Relaxed point defects in Ta3Ni4W2 (I4/mmm)

Each is one defect in a periodic cell, named by the atoms that it adds and removes. Nearby atoms may have rearranged, and its site needn't be the most stable one. Unless it was free, the lattice is the bulk crystal's, which may come from another functional.

One Ta vacancy (Ni36Ta26W18), relaxed in r2SCAN:
80
Lattice="9.4849 0 0 -4.7424 -4.7424 12.7506 0 -18.9697 25.5013" pbc="T T T"
Ta 3.088 0 0
Ta 6.397 0 0
Ta 1.575 -1.575 3.888
Ta 4.742 -1.581 3.894
Ta 7.91 -1.575 3.888
W 0 -3.162 5.606
W 3.16 -3.16 5.606
W 6.325 -3.16 5.606
W 1.581 -4.742 7.145
W 4.742 -4.742 7.141
W 7.904 -4.742 7.145
Ta 0 -6.323 8.857
Ta 3.168 -6.317 8.862
Ta 6.317 -6.317 8.862
Ni -1.59 -4.742 10.123
Ni 1.59 -4.742 10.123
Ni 4.742 -4.742 10.134
Ni 3.125 -6.36 11.453
Ni 6.36 -6.36 11.453
Ni 0 -6.29 11.462
Ta -1.588 -7.897 12.751
Ta 1.588 -7.897 12.751
Ta 4.742 -7.831 12.751
Ni 0 -9.485 14.047
Ni 3.195 -9.485 14.039
Ni 6.29 -9.485 14.039
Ni -3.125 -6.36 14.048
Ni 3.125 -6.36 14.048
Ni 0 -6.29 14.039
Ni 1.577 -11.062 15.374
Ni 4.742 -11.075 15.378
Ni 7.908 -11.062 15.374
Ni -1.577 -7.908 15.374
Ni 1.577 -7.908 15.374
Ni 4.742 -7.895 15.378
Ta 3.162 -9.485 16.645
Ta 6.323 -9.485 16.645
Ta 0 -9.485 16.651
W -1.582 -11.067 18.357
W 1.582 -11.067 18.357
W 4.742 -11.065 18.356
W 0 -12.647 19.895
W 3.16 -12.645 19.895
W 6.325 -12.645 19.895
Ta -1.581 -14.227 21.607
Ta 1.581 -14.227 21.607
Ta 4.742 -14.227 21.6
Ni 0 -15.817 22.874
Ni 3.165 -15.804 22.878
Ni 6.319 -15.804 22.878
Ni -3.165 -12.65 22.878
Ni 3.165 -12.65 22.878
Ni 0 -12.638 22.874
Ni 1.618 -17.352 24.204
Ni 4.742 -17.422 24.213
Ni 7.867 -17.352 24.204
Ni -1.548 -14.227 24.213
Ni 1.548 -14.227 24.213
Ni 4.742 -14.227 24.204
Ta 0 -15.881 25.501
Ta -3.155 -15.815 25.501
Ta 3.155 -15.815 25.501
Ni -1.618 -17.352 26.799
Ni 1.618 -17.352 26.799
Ni 4.742 -17.422 26.79
Ni 0 -18.97 28.118
Ni 3.153 -18.97 28.129
Ni 6.332 -18.97 28.129
Ta -1.575 -17.395 29.39
Ta 1.575 -17.395 29.39
Ta 4.742 -17.389 29.395
W -3.162 -18.97 31.107
W 0 -18.97 31.111
W 3.162 -18.97 31.107
W -1.582 -20.552 32.646
W 1.582 -20.552 32.646
W 4.742 -20.55 32.646
Ta -3.168 -22.137 34.363
Ta 0 -22.132 34.358
Ta 3.168 -22.137 34.363

One W vacancy (Ni36Ta27W17, net moment 1.3 μB), relaxed in r2SCAN:
80
Lattice="9.4849 0 0 -4.7424 -4.7424 12.7506 0 -18.9697 25.5013" pbc="T T T"
Ta 4.741 -1.577 3.897
Ta 1.541 -1.539 3.884
Ta 7.942 -1.539 3.884
W -0.001 -3.135 5.594
W 3.149 -3.148 5.589
W 6.333 -3.148 5.589
W 1.578 -4.74 7.125
W 4.741 -4.74 7.134
W 7.904 -4.74 7.125
Ta -0.001 -6.326 8.838
Ta 3.164 -6.317 8.849
Ta 6.319 -6.317 8.849
Ni -1.579 -4.74 10.118
Ni 1.577 -4.74 10.118
Ni 4.741 -4.74 10.147
Ni -0.001 -6.331 11.451
Ni 3.165 -6.316 11.454
Ni 6.317 -6.316 11.454
Ta -1.586 -7.897 12.754
Ta 1.584 -7.897 12.754
Ta 4.741 -7.9 12.752
Ni -0.001 -9.482 14.048
Ni 3.163 -9.482 14.048
Ni 6.32 -9.482 14.048
Ni -0.001 -6.318 14.048
Ni -3.181 -6.302 14.054
Ni 3.179 -6.302 14.054
Ni 1.594 -11.078 15.378
Ni 4.741 -11.085 15.373
Ni 7.888 -11.078 15.378
Ni -1.596 -7.887 15.378
Ni 1.594 -7.887 15.378
Ni 4.741 -7.879 15.373
Ta -0.001 -9.482 16.649
Ta 3.162 -9.482 16.648
Ta 6.321 -9.482 16.648
W -1.593 -11.074 18.34
W 1.591 -11.074 18.34
W 4.741 -11.087 18.345
W 3.17 -12.654 19.879
W 6.312 -12.654 19.879
W -0.001 -12.645 19.876
Ta -1.587 -14.225 21.589
Ta 1.585 -14.225 21.589
Ta 4.741 -14.225 21.586
Ni -0.001 -15.802 22.868
Ni 3.156 -15.81 22.872
Ni 6.327 -15.81 22.872
Ni -3.158 -12.639 22.872
Ni -0.001 -12.647 22.868
Ni 3.156 -12.639 22.872
Ni 1.575 -17.391 24.205
Ni 4.741 -17.376 24.202
Ni 7.908 -17.391 24.205
Ni -1.592 -14.225 24.202
Ni 1.59 -14.225 24.202
Ni 4.741 -14.225 24.202
Ta -0.001 -18.967 25.52
Ta 3.159 -18.967 25.503
Ta 6.324 -18.967 25.503
Ta -3.159 -15.809 25.504
Ta -0.001 -15.807 25.503
Ta 3.157 -15.809 25.504
Ni -1.563 -17.405 26.804
Ni 1.561 -17.405 26.804
Ni 4.741 -17.388 26.799
Ni 3.138 -18.967 28.123
Ni 6.345 -18.967 28.123
Ta -1.543 -17.425 29.385
Ta 1.541 -17.425 29.385
Ta 4.741 -17.388 29.399
W -3.139 -18.967 31.095
Ni -0.001 -18.967 31.057
W 3.137 -18.967 31.095
W -1.572 -20.538 32.629
W 1.57 -20.538 32.629
W 4.741 -20.546 32.627
Ta -3.166 -22.132 34.35
Ta -0.001 -22.123 34.34
Ta 3.164 -22.132 34.35

One Ni vacancy (Ni35Ta27W18), relaxed in r2SCAN:
80
Lattice="9.4849 0 0 -4.7424 -4.7424 12.7506 0 -18.9697 25.5013" pbc="T T T"
Ta 1.582 -1.582 3.9
Ta 4.742 -1.582 3.899
Ta 7.903 -1.582 3.9
W 0 -3.161 5.608
W 3.161 -3.161 5.607
W 6.324 -3.161 5.607
W 1.581 -4.742 7.147
W 7.904 -4.742 7.147
W 4.742 -4.742 7.15
Ta 0 -6.324 8.857
Ta 3.158 -6.327 8.856
Ta 6.327 -6.327 8.856
Ni -1.582 -4.742 10.134
Ni 1.582 -4.742 10.134
Ni 4.742 -4.742 10.127
Ni 0 -6.344 11.457
Ni 3.172 -6.313 11.462
Ni 6.313 -6.313 11.462
Ta 1.561 -7.924 12.725
Ta 7.924 -7.924 12.725
Ta 4.742 -7.903 12.756
Ni 0 -9.485 13.986
Ni 3.17 -9.485 14.042
Ni 6.315 -9.485 14.042
Ni -3.132 -6.353 14.037
Ni 3.132 -6.353 14.037
Ni 0 -6.315 14.042
Ni 1.574 -11.059 15.366
Ni 4.742 -11.073 15.375
Ni 7.911 -11.059 15.366
Ni -1.574 -7.911 15.366
Ni 1.574 -7.911 15.366
Ni 4.742 -7.897 15.375
Ta 3.161 -9.485 16.649
Ta 6.324 -9.485 16.649
Ta 0 -9.485 16.653
W -1.581 -11.066 18.358
W 1.581 -11.066 18.358
W 4.742 -11.066 18.358
W 3.165 -12.65 19.903
W 6.32 -12.65 19.903
W 0 -12.646 19.897
Ta -1.582 -14.227 21.608
Ta 1.582 -14.227 21.608
Ta 4.742 -14.227 21.639
Ni 0 -15.809 22.885
Ni 3.168 -15.802 22.886
Ni 6.317 -15.802 22.886
Ni -3.168 -12.652 22.886
Ni 3.168 -12.652 22.886
Ni 0 -12.645 22.885
Ni 1.57 -17.399 24.213
Ni 4.742 -17.368 24.208
Ni 7.915 -17.399 24.213
Ni -1.601 -14.227 24.208
Ni 1.601 -14.227 24.208
Ta 0 -18.97 25.514
Ta 3.161 -18.97 25.506
Ta 6.324 -18.97 25.506
Ta 0 -15.809 25.506
Ta 3.181 -15.788 25.475
Ta 6.303 -15.788 25.475
Ni -1.611 -17.359 26.788
Ni 1.611 -17.359 26.788
Ni 4.742 -17.397 26.793
Ni 0 -18.97 28.108
Ni 3.155 -18.97 28.126
Ni 6.33 -18.97 28.126
Ta -1.582 -17.388 29.401
Ta 1.582 -17.388 29.401
Ta 4.742 -17.388 29.4
W -3.161 -18.97 31.109
W 0 -18.97 31.112
W 3.161 -18.97 31.109
W 4.742 -20.551 32.648
W -1.577 -20.547 32.654
W 1.577 -20.547 32.654
Ta -3.158 -22.128 34.357
Ta 0 -22.13 34.358
Ta 3.158 -22.128 34.357
